Relaxed surfaces of SbP8 (C2/m)

Miller indices refer to the conventional cell with roughly a = 12.8 Å, b = 6.6 Å, c = 39.7 Å, beta = 112.4°. A slab's termination, or an adsorbate's site, needn't be the most stable one. Unless it was free, the lattice is the bulk crystal's, which may come from another functional.

A (22-1) slab (256 P and 32 Sb atoms), relaxed in r2SCAN+rVV10 with the first 106 atoms held:
288
Lattice="7.181 0 0 -1.1199 73.908 0 0 0 25.6966" pbc="T T F"
P 1.653 19.625 10.669
P 1.093 56.578 10.669
P 2.389 34.263 10.827
P 1.868 71.225 10.751
P 0.856 25.283 10.869
P 0.3 62.234 10.871
P 5.479 5.737 11.142
P -0.079 14.814 11.107
P 4.641 26.109 11.062
P 4.863 42.683 11.112
P -0.64 51.768 11.108
P 4.084 63.063 11.057
P 2.07 6.571 11.312
P 3.71 15.647 11.3
P 1.499 43.523 11.333
P 3.149 52.602 11.299
Sb 3.59 0 11.399
Sb 3.031 36.954 11.399
P 2.912 21.306 11.5
P 4.562 30.385 11.466
P 2.351 58.261 11.499
P 3.991 67.337 11.487
P 1.977 10.845 11.742
P 6.701 22.14 11.691
P 1.198 31.225 11.687
P 1.42 47.799 11.737
P 6.14 59.094 11.692
P 0.582 68.171 11.657
P 5.761 11.674 11.928
P 5.205 48.625 11.93
P 4.193 2.683 12.048
P 3.672 39.645 11.972
P 4.968 17.33 12.13
P 6.615 26.425 12.113
P 4.408 54.283 12.13
P 6.057 63.379 12.109
P 1.577 18.166 12.323
P 3.226 27.26 12.304
Sb 5.919 33.819 12.294
P 1.017 55.12 12.323
P 2.676 64.21 12.309
P 4.043 6.89 12.371
P 3.478 43.843 12.38
P 2.513 32.878 12.543
P 0.056 44.667 12.55
P 1.843 69.866 12.49
P 0.635 7.697 12.558
P 1.493 22.452 12.742
P 0.932 59.406 12.743
Sb 5.153 70.73 12.695
Sb 5.389 73.767 12.702
P -0.157 13.355 12.76
P -0.715 50.308 12.761
P 5.285 23.287 12.936
P 4.723 60.242 12.935
P 3.635 14.189 12.955
Sb 5.799 36.782 12.994
Sb 6.035 39.819 13.002
P 3.075 51.143 12.954
P 4.492 28.944 13.139
P 3.951 65.882 13.147
P 2.614 3.763 13.153
P 2.164 40.683 13.206
P 1.084 29.751 13.326
P 0.529 66.706 13.316
Sb 6.389 2.822 13.402
P 1.901 9.381 13.392
P 3.55 18.476 13.374
P 1.332 46.339 13.388
P 2.99 55.43 13.373
P 5.693 10.216 13.584
P 0.159 19.311 13.567
P 0.935 33.959 13.649
P 5.131 47.17 13.588
P -0.401 56.266 13.567
P 0.336 70.904 13.724
P 6.547 24.967 13.768
P 5.983 61.924 13.767
P 3.929 5.416 14.01
P 5.608 14.501 14.006
P 3.15 25.796 13.954
P 3.426 42.378 14.039
P 5.048 51.455 14.004
P 2.588 62.75 13.96
P 0.565 6.256 14.231
P 2.215 15.335 14.197
P 0.016 43.212 14.209
P 1.656 52.288 14.197
Sb 1.537 36.641 14.297
Sb 0.977 73.595 14.297
P 1.418 20.994 14.397
P 3.058 30.07 14.385
P 0.859 57.948 14.397
P 2.508 67.026 14.364
P 0.486 10.532 14.635
P 5.207 21.828 14.59
P -0.352 30.904 14.555
P -0.076 47.486 14.64
P 4.647 58.782 14.589
P -0.856 67.866 14.585
P 4.272 11.358 14.828
P 3.708 48.315 14.826
P 2.738 2.378 14.87
P 2.139 39.324 14.945
P 3.475 17.017 15.028
P 2.915 53.971 15.028
P 6.594 28.542 6.842
P 6.823 14.534 6.968
P 6.259 51.474 6.966
P 3.959 30.876 7.203
Sb 0.936 40.512 7.199
P -0.72 65.883 7.189
P 5.871 4.07 7.307
P 4.047 9.269 7.278
P 2.056 23.472 7.288
P 5.56 41.167 7.316
P 3.477 46.206 7.272
P 1.527 60.402 7.287
P 3.509 67.429 7.316
P 5.615 19.504 7.391
Sb 0.97 37.649 7.439
P 5.047 56.428 7.382
P 1.524 11.664 7.616
P 0.965 48.612 7.618
P 3.508 20.112 7.747
P 2.941 57.041 7.743
P 6.603 6.083 7.795
P 2.617 25.545 7.833
P 2.595 34.699 7.817
Sb 1.249 4.358 7.877
P 1.588 13.954 7.892
P 1.027 50.904 7.891
P 2.176 62.437 7.901
P 5.27 15.268 8.11
P 3.924 22.343 8.129
P 6.393 26.746 8.057
P 5.602 29.917 8.089
P 4.708 52.21 8.109
P 3.372 59.266 8.134
P 5.971 64.003 8.065
P 4.365 71.404 8.166
P 3.704 7.357 8.281
P -0.645 42.98 8.259
P 3.187 44.289 8.279
Sb 3.645 36.897 8.361
P 5.371 67.342 8.406
P 3.522 10.93 8.611
P 2.961 47.862 8.61
P 2.151 68.429 8.661
Sb 5.027 0.055 8.767
P 2.652 31.605 8.761
P 0.991 22.417 8.933
P 0.437 59.364 8.928
P 6.376 18.409 8.971
P 5.814 55.35 8.971
P 5.259 39.902 9.143
P 5.543 2.942 9.193
P -0.017 11.934 9.186
P 1.257 26.576 9.155
P -0.578 48.886 9.187
P 0.893 63.507 9.21
P 3.724 33.501 9.291
P 3.155 18.646 9.393
P 4.77 27.498 9.387
P 2.593 55.589 9.399
P 4.297 64.564 9.42
P 5.679 7.19 9.479
P 5.124 44.164 9.523
P 3.291 70.146 9.527
Sb 0.145 34.567 9.641
P 2.148 8.055 9.657
P 1.623 44.991 9.658
Sb 5.865 70.075 9.824
Sb 0.265 41.132 9.928
Sb 0.513 0.127 9.988
P 1.306 13.476 10.029
P 2.86 22.884 9.993
P 0.745 50.428 10.029
P 2.301 59.832 9.989
P 6.174 60.614 10.044
P 5.167 14.42 10.107
P 6.722 23.655 10.052
P 4.607 51.373 10.11
P 5.943 29.239 10.168
Sb 0.307 37.392 10.216
P 3.662 41.003 10.222
P 4.125 4.107 10.344
P 5.45 66.219 10.311
Sb 0.625 3.003 10.395
P 2.617 30.113 10.386
P 2.036 67.043 10.399
P 3.363 9.74 10.457
P 2.823 46.688 10.473
P 4.993 18.925 10.577
P 4.434 55.876 10.576
P -0.004 10.4 10.768
P -0.563 47.351 10.769
P 5.132 26.241 14.929
P 4.571 63.199 14.928
P 0.134 17.716 15.119
P -0.427 54.673 15.121
P 1.765 26.901 15.24
P 1.185 63.862 15.224
P 2.511 6.528 15.311
Sb 4.503 33.638 15.302
P 1.972 43.506 15.298
P 1.003 32.534 15.353
P 5.739 44.33 15.386
P 6.366 7.402 15.529
P 0.346 69.546 15.475
Sb 3.7 73.158 15.481
P 5.587 12.986 15.644
P -0.04 22.221 15.589
P -0.599 59.176 15.587
P 2.268 13.758 15.704
P 3.822 23.166 15.668
Sb 4.615 36.514 15.709
P 5.015 49.935 15.653
P 1.707 50.717 15.707
P 3.262 60.121 15.668
Sb 3.742 69.417 15.768
Sb 5.324 40.474 15.873
P 2.979 28.586 16.04
P 2.384 65.558 16.038
Sb 4.982 2.075 16.056
P 6.63 29.451 16.218
P 0.716 40.403 16.17
P 6.065 66.386 16.174
P 0.358 9.143 16.31
P 1.972 17.995 16.303
P -0.29 45.985 16.277
P 1.414 54.96 16.298
P 1.403 3.14 16.405
P 3.87 10.065 16.542
P 5.144 24.707 16.511
P -0.415 33.699 16.504
P 3.114 47.042 16.487
P 4.585 61.663 16.51
P 5.93 70.648 16.554
P 5.933 18.232 16.725
P 5.375 55.199 16.726
P 4.136 14.224 16.763
P 3.57 51.186 16.769
P 2.476 5.036 16.936
Sb 0.101 36.586 16.93
P 1.857 42.12 17.035
P 1.605 25.712 17.086
P 1.046 62.688 17.086
P 5.817 43.207 17.291
Sb 0.363 73.653 17.336
P 1.423 29.284 17.416
P 0.82 66.26 17.418
P 4.652 67.569 17.438
P -0.357 39.146 17.531
P 6.707 6.724 17.608
P 5.915 9.895 17.64
P 1.203 14.298 17.568
P -0.143 21.373 17.586
P 5.217 46.546 17.631
P 0.635 51.283 17.563
P -0.7 58.34 17.588
P 3.54 22.687 17.805
Sb 3.879 32.283 17.82
P 1.832 48.112 17.796
P 2.981 59.645 17.805
P 2.532 1.942 17.88
P 2.51 11.096 17.863
P 1.619 16.529 17.949
P 5.705 30.558 17.901
P 1.066 53.508 17.954
P 3.603 24.977 18.08
P 3.043 61.937 18.078
P 6.693 17.137 18.306
P 6.141 54.121 18.315
Sb 3.037 72.9 18.258
P 3.072 13.17 18.409
P 1.081 27.372 18.418
P 6.438 32.571 18.389
P 0.498 43.12 18.38
P 2.48 50.147 18.409
P 0.531 64.343 18.425
P 5.628 69.382 18.381
P 1.168 5.765 18.494
P 4.728 44.666 18.508
Sb 3.072 70.037 18.497
P 5.485 22.107 18.729
P 4.929 59.075 18.731
P 5.715 8.099 18.855

A (110) slab (128 P and 16 Sb atoms), relaxed in r2SCAN+rVV10 with the first 54 atoms held:
144
Lattice="7.181 0 0 0.9336 37.3794 0 0 0 25.8026" pbc="T T F"
P 6.138 26.594 10.894
Sb 0.908 3.269 11.032
P 2.11 8.137 10.957
P 4.405 21.772 10.963
P 1.013 22.588 11.22
P 3.922 34.755 11.222
P 4.218 4.114 11.302
P 6.462 17.757 11.283
P 3.071 18.576 11.541
P 1.338 13.744 11.605
P 6.045 30.821 11.655
P 3.385 9.739 11.922
P 5.129 14.563 11.862
P 2.635 31.64 11.889
P 0.93 26.827 11.967
Sb 3.59 0 12.076
P 7.185 10.552 12.185
P 4.729 27.64 12.231
P 5.479 5.74 12.264
P 2.986 22.817 12.291
P 2.07 6.558 12.498
P 6.776 23.635 12.548
P 5.044 18.804 12.612
P 4.193 2.624 12.931
P 7.102 14.792 12.933
P 1.653 19.622 12.87
P 3.897 33.265 12.851
Sb 7.207 34.111 13.121
P 3.71 15.608 13.19
P 6.005 29.242 13.196
P 1.977 10.786 13.259
P 2.583 30.051 13.429
Sb 7.443 37.138 13.365
P 5.761 11.598 13.509
P 0.856 25.248 13.508
P 4.043 6.794 13.579
P 0.635 7.584 13.828
P 2.912 21.235 13.828
P 4.641 26.056 13.764
P 2.614 3.616 14.117
P 4.968 17.221 14.148
P 6.701 22.051 14.084
P 2.389 34.205 14.162
Sb 6.389 2.658 14.292
P 1.577 18.039 14.405
P 7.024 13.209 14.468
P 4.562 30.289 14.498
P 3.635 14.026 14.727
P 1.901 9.198 14.791
P 6.615 26.29 14.836
P 1.198 31.109 14.784
Sb 3.031 36.843 14.941
P 5.693 10.016 15.046
P 3.929 5.198 15.099
P 7.157 3.663 7.025
P 7.603 29.75 7.113
P 5.608 20.709 7.254
P 4.041 12.374 7.401
P 2.984 25.561 7.377
P 5.931 7.637 7.473
Sb 3.074 35.283 7.514
P 0.463 16.267 7.59
P 6.287 31.519 7.647
P 5.536 22.701 7.688
Sb 2.703 0.897 7.839
P 1.918 12.893 7.772
P 7.344 27.635 7.828
P 4.032 8.286 7.97
P 0.947 18.32 8.213
P 5.607 4.458 8.269
P 2.349 15.078 8.33
P 2.573 23.594 8.255
P 5.498 35.182 8.312
Sb 1.98 3.773 8.478
P 4.755 19.192 8.638
P 2.326 27.135 8.734
P 0.924 31.091 8.84
P 4.791 11.138 8.884
P 4.447 32.057 8.941
P 6.68 6.294 9.09
P 6.59 15.07 9.136
P 1.537 11.302 9.298
Sb 5.027 0.17 9.462
P 4.508 23.413 9.502
P 6.134 28.298 9.493
P 3.561 7.049 9.695
P 6.759 19.199 9.674
P 1.036 24.195 9.692
Sb 1.726 34.747 9.912
P 5.703 3.132 10.031
P 3.249 20.14 9.96
P 5.516 33.795 9.979
P 1.283 15.446 10.232
Sb 1.162 0.417 10.251
P 5.134 16.202 10.354
P 3.378 11.466 10.51
P 2.249 25.85 10.525
P 7.535 29.715 10.486
P 4.107 30.574 10.553
P 5.513 7.277 10.684
P 7.219 12.193 10.662
P 3.215 27.181 15.041
P 1.495 22.385 15.113
P 0.556 5.921 15.256
P 3.528 18.331 15.446
P 5.359 23.035 15.509
P 7.383 19.26 15.59
P 2.675 2.075 15.716
P 2.575 32.672 15.738
Sb 6.045 33.334 15.7
P 5.58 14.268 15.79
Sb 6.244 36.582 15.924
P 0.432 10.241 16.085
P 2.229 15.131 16.057
P 4.359 28.761 16.078
P 6.663 24.618 16.309
P 0.792 29.667 16.342
P 2.38 6.094 16.453
P 4.414 10.891 16.594
P 1.54 20.722 16.557
Sb 5.12 2.097 16.731
P 6.301 6.47 16.801
P 2.77 26.001 16.807
P 1.021 33.646 16.993
P 1.092 2.539 17.061
P 3.244 16.887 17.068
P 5.274 21.622 17.223
P 5.485 12.746 17.381
P 2.778 29.498 17.441
Sb 1.579 36.195 17.372
P 7.119 18.508 17.641
P 6.65 31.054 17.562
P 7.104 8.95 17.765
P 1.786 4.468 17.885
P 2.033 14.05 17.97
P 5.541 25.064 18.106
P 7.199 20.815 18.165
P 2.272 27.451 18.193
P 6.923 5.197 18.344
P 5.188 9.624 18.253
P 1.718 17.556 18.476
P 3.626 12.924 18.563
P 7.698 32.502 18.741
P 5.019 23.188 18.787

A (110) slab (192 P and 24 Sb atoms), relaxed in r2SCAN+rVV10 with the first 55 atoms held:
216
Lattice="7.181 0 0 0.9336 37.3794 0 0 0 31.5321" pbc="T T F"
P 4.043 6.794 13.579
P 0.635 7.584 13.828
P 2.912 21.235 13.828
P 4.641 26.056 13.764
P 2.614 3.616 14.117
P 4.968 17.221 14.148
P 6.701 22.051 14.084
P 2.389 34.205 14.162
Sb 6.389 2.658 14.292
P 1.577 18.039 14.405
P 7.024 13.209 14.468
P 4.562 30.289 14.498
P 3.635 14.026 14.727
P 1.901 9.198 14.791
P 6.615 26.29 14.836
P 1.198 31.109 14.784
Sb 3.031 36.843 14.941
P 5.693 10.016 15.046
P 3.929 5.198 15.099
P 3.226 27.108 15.092
P 1.493 22.28 15.155
P 0.565 6.018 15.384
P 5.285 23.097 15.414
P 3.55 18.267 15.477
Sb 5.919 33.648 15.591
P 2.738 2.102 15.721
P 7.34 19.085 15.734
P 5.608 14.255 15.799
P 2.513 32.691 15.766
P 0.486 10.25 16.118
P 2.215 15.072 16.054
P 4.492 28.722 16.054
P 1.084 29.512 16.304
P 4.272 11.058 16.375
P 6.547 24.708 16.374
P 2.545 6.255 16.453
Sb 5.799 36.548 16.518
P 3.15 25.521 16.624
P 6.304 7.064 16.686
P 1.418 20.698 16.692
Sb 5.102 2.195 16.761
P 5.207 21.514 16.949
P 1.23 3.041 17.032
P 3.475 16.684 17.013
P 0.935 33.682 16.952
P 5.532 12.671 17.334
P 7.265 17.503 17.27
P 3.058 29.748 17.384
P 2.141 13.489 17.591
P 6.829 30.566 17.618
P 0.398 8.666 17.651
P 5.124 25.754 17.697
Sb 1.537 36.306 17.806
P 4.198 9.479 17.915
P 1.742 26.567 17.961
P 7.127 3.763 7.007
P 7.683 29.713 7.136
P 4.064 12.428 7.376
P 5.834 20.801 7.366
P 3.121 25.712 7.456
Sb 2.692 35.161 7.481
P 6.081 7.658 7.563
P 6.334 31.451 7.627
P 0.591 16.289 7.675
P 1.944 12.965 7.769
P 5.654 22.797 7.756
Sb 2.442 0.681 7.873
P 7.379 27.624 7.891
P 4.162 8.281 7.998
P 5.202 35.014 8.058
P 5.602 4.512 8.315
P 1.084 18.331 8.333
P 2.656 23.73 8.274
P 2.448 15.098 8.417
Sb 1.939 3.556 8.461
P 4.93 19.252 8.679
P 2.353 27.254 8.795
P 4.839 11.231 8.871
P 0.959 31.087 8.855
P 4.444 31.865 8.869
Sb 5.826 37.321 9.136
P 6.75 6.263 9.176
P 6.715 15.068 9.198
P 1.56 11.377 9.288
P 4.57 23.506 9.536
P 6.149 28.347 9.52
P 3.63 7.039 9.703
P 1.103 24.299 9.705
P 6.891 19.169 9.803
P 5.428 33.705 9.762
P 3.367 20.199 9.934
P 5.63 3.073 9.995
Sb 1.544 34.585 9.964
P 1.388 15.439 10.336
P 5.198 16.198 10.351
P 3.404 11.543 10.48
P 7.586 29.731 10.522
Sb 1.047 0.301 10.632
P 2.254 25.98 10.587
P 4.22 30.506 10.612
P 5.561 7.251 10.748
P 7.282 12.268 10.696
P 2.155 8.19 10.884
P 6.089 26.636 10.909
Sb 0.793 3.249 11.028
P 4.489 21.835 10.957
P 3.841 34.59 11.057
P 1.083 22.64 11.174
P 4.229 4.102 11.331
P 6.522 17.676 11.366
P 3.166 18.622 11.491
P 1.423 13.738 11.745
P 6.123 30.86 11.738
P 3.419 9.795 11.843
Sb 4.6 37.056 11.837
P 5.15 14.58 11.865
P 2.728 31.607 11.858
P 0.851 26.911 11.996
P 7.219 10.584 12.149
P 5.479 5.681 12.3
P 3.033 22.826 12.286
P 4.704 27.669 12.269
P 2.081 6.614 12.46
P 6.829 23.639 12.536
P 5.104 18.817 12.616
P 1.696 19.623 12.836
P 3.907 33.271 12.827
P 4.159 2.59 12.915
P 7.12 14.814 12.985
P 2 10.776 13.242
P 3.722 15.61 13.192
P 6.016 29.247 13.244
Sb 7.187 34.274 13.155
P 2.602 30.044 13.431
Sb 7.756 37.253 13.377
P 5.784 11.593 13.499
P 0.872 25.279 13.493
P 2.456 4.655 17.993
P 7.174 21.74 18.015
P 6.23 5.453 18.198
P 3.777 22.561 18.271
P 2.043 17.708 18.357
P 5.82 18.556 18.541
P 0.95 32.152 18.541
P 1.411 1.498 18.598
P 4.094 13.696 18.689
P 0.691 14.522 18.92
P 3.001 28.17 18.94
P 6.148 9.651 19.042
Sb 4.234 33.12 19.026
P 2.718 10.523 19.191
P 6.781 29.004 19.166
P 4.986 24.186 19.264
P 0.989 5.625 19.351
Sb 4.713 36.089 19.397
P 4.742 6.456 19.489
P 7.091 20.158 19.546
P 1.566 24.996 19.539
P 3.764 20.907 19.736
P 6.944 2.294 19.788
P 1.903 16.137 19.917
P 6.654 33.022 19.907
P 5.705 16.903 20.007
P 3.935 12.109 20.231
P 1.551 29.266 20.217
Sb 3.831 1.746 20.504
P 6.007 8.002 20.542
P 0.533 12.987 20.512
P 5.455 30.141 20.508
Sb 7.418 35.543 20.592
P 2.642 8.885 20.662
P 3.526 25.14 20.653
P 0.882 3.949 20.812
P 7.345 26.184 20.771
P 4.649 4.786 20.938
P 5.671 21.265 20.854
P 7.598 17.251 21.131
P 2.321 21.822 21.12
P 4.314 18.107 21.225
P 7.098 0.805 21.391
P 6.875 31.567 21.533
P 2.493 13.156 21.559
Sb 3.119 32.294 21.635
P 4.518 9.051 21.801
P 6.324 14.105 21.817
P 1.334 27.741 21.811
P 3.553 23.404 22.039
P 4.954 28.65 22.008
P 6.506 4.888 22.111
Sb 3.417 35.525 22.114
P 1.322 9.71 22.207
P 5.648 19.543 22.245
P 3.247 5.341 22.488
P 6.857 24.999 22.525
P 5.398 1.368 22.614
Sb 2.143 1.02 22.687
P 7.35 15.855 22.806
P 2.161 20.385 22.798
P 5.333 32.569 22.816
P 2.366 11.555 23.071
P 6.91 28.488 23.149
Sb 5.976 35.083 23.207
P 4 17.35 23.274
P 3.655 30.034 23.27
P 3.925 7.668 23.389
P 5.949 3.304 23.548
P 6.134 12.966 23.698
P 1.989 8.38 23.845
P 4.07 19.628 23.806
P 2.303 23.807 23.763
P 6.375 26.455 23.909
P 3.84 3.927 23.956
P 0.488 11.729 24.221
P 5.823 16.548 24.19
P 1.74 21.915 24.361
P 4.755 31.395 24.521

A (112) slab (192 P and 24 Sb atoms), relaxed in r2SCAN+rVV10 with the first 95 atoms held:
216
Lattice="7.181 0 0 -0.2729 41.1532 0 0 0 29.8562" pbc="T T F"
P 4.078 26.507 11.573
P 1.376 33.738 11.603
P 1.568 13.366 11.745
P 6.058 20.616 11.798
P 5.409 29.734 11.907
P 2.69 36.986 11.942
P 3.553 7.485 11.992
P 2.908 16.594 12.081
P 0.211 23.847 12.133
Sb 3.59 0 12.344
Sb 0.908 3.43 12.251
P 4.889 10.705 12.308
P 2.019 30.449 12.38
Sb 6 37.723 12.437
P 6.697 17.307 12.555
P 4 24.559 12.607
P 4.218 4.167 12.746
P 3.355 33.668 12.696
P 1.5 11.419 12.781
P 0.85 20.537 12.89
P 5.34 27.787 12.943
P 5.532 7.416 13.085
P 2.83 14.647 13.115
P -0.009 34.377 13.198
P 4.64 21.251 13.365
P 1.944 28.497 13.409
P 2.11 8.127 13.534
P 1.183 37.523 13.463
Sb 6.236 40.563 13.514
P 6.622 15.359 13.591
P 5.973 24.481 13.7
P 3.286 31.731 13.754
P 4.193 2.283 13.895
P 3.473 11.345 13.876
P 0.775 18.589 13.925
P 5.479 5.46 14.123
P 2.583 25.195 14.174
P -0.122 32.42 14.214
P 0.078 12.05 14.347
P 4.564 19.303 14.4
P 3.917 28.423 14.505
P 2.07 6.181 14.575
P 1.306 35.623 14.582
P 1.414 15.281 14.684
P 5.899 22.533 14.735
Sb 4.713 36.591 14.68
P 3.385 9.397 14.907
Sb 1.824 39.84 14.946
P 0.535 29.13 14.985
Sb 6.389 1.936 15.212
P 5.203 15.994 15.157
P 2.507 23.246 15.208
P 2.614 2.905 15.311
P 1.851 32.346 15.317
P 0.004 10.104 15.387
P 6.537 19.224 15.492
P 3.843 26.477 15.545
P 4.043 6.107 15.679
P 1.338 13.332 15.718
P 5.623 33.067 15.77
P 3.146 19.938 15.967
P 0.447 27.182 16.016
P 6.909 36.245 15.997
P 0.635 6.796 16.138
P 5.129 14.046 16.193
P 4.48 23.168 16.301
P 2.738 1.004 16.43
P 1.811 30.4 16.358
Sb 4.592 39.118 16.378
P 1.977 10.03 16.483
P 6.462 17.276 16.527
P 3.929 4.151 16.694
P 1.091 23.881 16.777
P 5.57 31.112 16.807
P 5.761 10.74 16.949
P 3.071 17.99 17.002
P 2.421 27.108 17.111
P 6.884 34.36 17.146
P 0.565 4.859 17.196
P -0.079 13.968 17.286
P 4.405 21.221 17.337
Sb 5.102 0.804 17.455
P 1.901 8.079 17.512
Sb 0.33 38.527 17.548
P 6.213 27.822 17.584
Sb 3.013 35.097 17.642
P 3.71 14.681 17.76
P 1.013 21.933 17.811
P 1.23 1.541 17.95
P 0.368 31.042 17.9
P 5.693 8.793 17.985
P 5.044 17.911 18.094
P 2.353 25.161 18.147
P 2.545 4.789 18.289
P 7.024 12.02 18.32
P 2.53 23.123 7.048
P 7.055 6.695 7.316
P 3.632 19.696 7.337
P 6.781 27.541 7.261
P 5.787 33.189 7.256
Sb 6.307 2.809 7.521
P 0.404 9.976 7.482
P 4.309 14.381 7.45
Sb 1.757 40.501 7.501
P 1.048 29.226 7.619
P 6.022 36.61 7.66
Sb 1.929 2.24 7.797
P 5.775 16.051 7.833
P 1.656 27.081 7.96
P 3.86 37.058 8.084
P 6.351 13.896 8.153
P 0.83 23.943 8.155
P 5.442 31.297 8.212
P 4.223 40.341 8.205
P 5.676 10.7 8.263
P 3.038 21.472 8.251
P 2.982 17.974 8.477
P 7.088 5.023 8.643
P 0.944 8.152 8.591
P 6.386 34.729 8.718
P 5.482 27.83 9.04
P 3.188 35.167 9.094
P 2.99 14.666 9.218
P 0.303 22.063 9.221
P 0.223 30.599 9.217
P 5.12 8.886 9.4
P 4.952 17.383 9.466
Sb 0.314 38.966 9.491
P 1.735 25.495 9.602
P 4.31 38.677 9.579
P 3.871 31.788 9.715
Sb 4.99 1.329 9.767
P 6.425 12.322 9.782
P 1.312 18.596 9.832
Sb 2.15 4.289 9.864
P 5.447 25.831 9.975
P 5.561 5.546 10.14
P 2.927 12.66 10.144
P 2.267 21.864 10.262
P 7.059 8.719 10.449
P 6.835 28.903 10.449
P 4.982 35.026 10.385
P 1.514 35.719 10.505
P 4.338 15.689 10.668
P 6.084 22.618 10.812
P 3.483 29.868 10.775
P 2.539 38.882 10.836
P 3.636 9.455 10.935
P 0.971 16.689 10.951
Sb 0.472 0.624 11.125
P 0.189 25.844 11.129
P 5.733 3.681 11.258
P 4.859 12.674 11.279
P 2.331 19.921 11.325
P 4.907 33.016 11.276
P 6.908 6.768 11.468
P 4.195 31.756 18.452
P 1.588 18.61 18.565
P 6.237 25.832 18.585
Sb 3.111 37.933 18.601
P 6.251 5.48 18.749
P 5.396 34.91 18.694
P 3.736 12.7 18.767
P 2.949 21.838 18.941
P 0.359 29.044 18.896
P 0.448 8.712 19.115
P 5.018 15.912 19.08
P 0.99 40.812 19.108
P 6.758 22.832 19.222
P 2.554 2.787 19.271
P 4.249 9.7 19.386
P 4.191 29.801 19.504
P 1.655 16.671 19.633
P 0.98 25.855 19.738
P 5.415 33.014 19.841
P 6.39 3.573 19.856
P 5.662 12.721 19.917
Sb 1.707 34.216 19.955
P 2.606 19.932 20.06
P 4.695 26.198 20.113
Sb 6.167 37.677 20.085
P 0.087 6.818 20.237
P 2.181 13.075 20.277
P 6.145 21.132 20.419
Sb 3.193 40.603 20.363
P 6.824 0.165 20.498
P 6.166 29.579 20.515
P 3.629 8.014 20.597
P 3.622 16.479 20.67
P 0.923 23.853 20.672
P 5.595 10.716 20.84
P 1.187 3.433 20.867
P 3.86 33.677 21.259
P 0.934 20.553 21.413
P 5.601 7.451 21.59
P 0.886 17.062 21.644
P 5.644 27.695 21.582
P 3.514 30.211 21.552
P 3.096 14.604 21.742
P 4.743 24.609 21.741
Sb 0.989 36.421 21.663
P 6.637 39.594 21.81
P 0.654 1.572 21.947
P 5.592 3.974 21.857
P 2.242 11.504 21.917
P 5.321 22.456 22.055
P 2.8 9.345 22.225
P 6.787 24.12 22.446
Sb 1.933 39.12 22.388
P 3.249 32.038 22.529
P 4.282 10.996 22.614
P 0.278 18.834 22.554
P 4.898 5.734 22.714
P 3.94 28.503 22.702
P 1.396 15.416 22.851
P 6.135 2.354 23.083
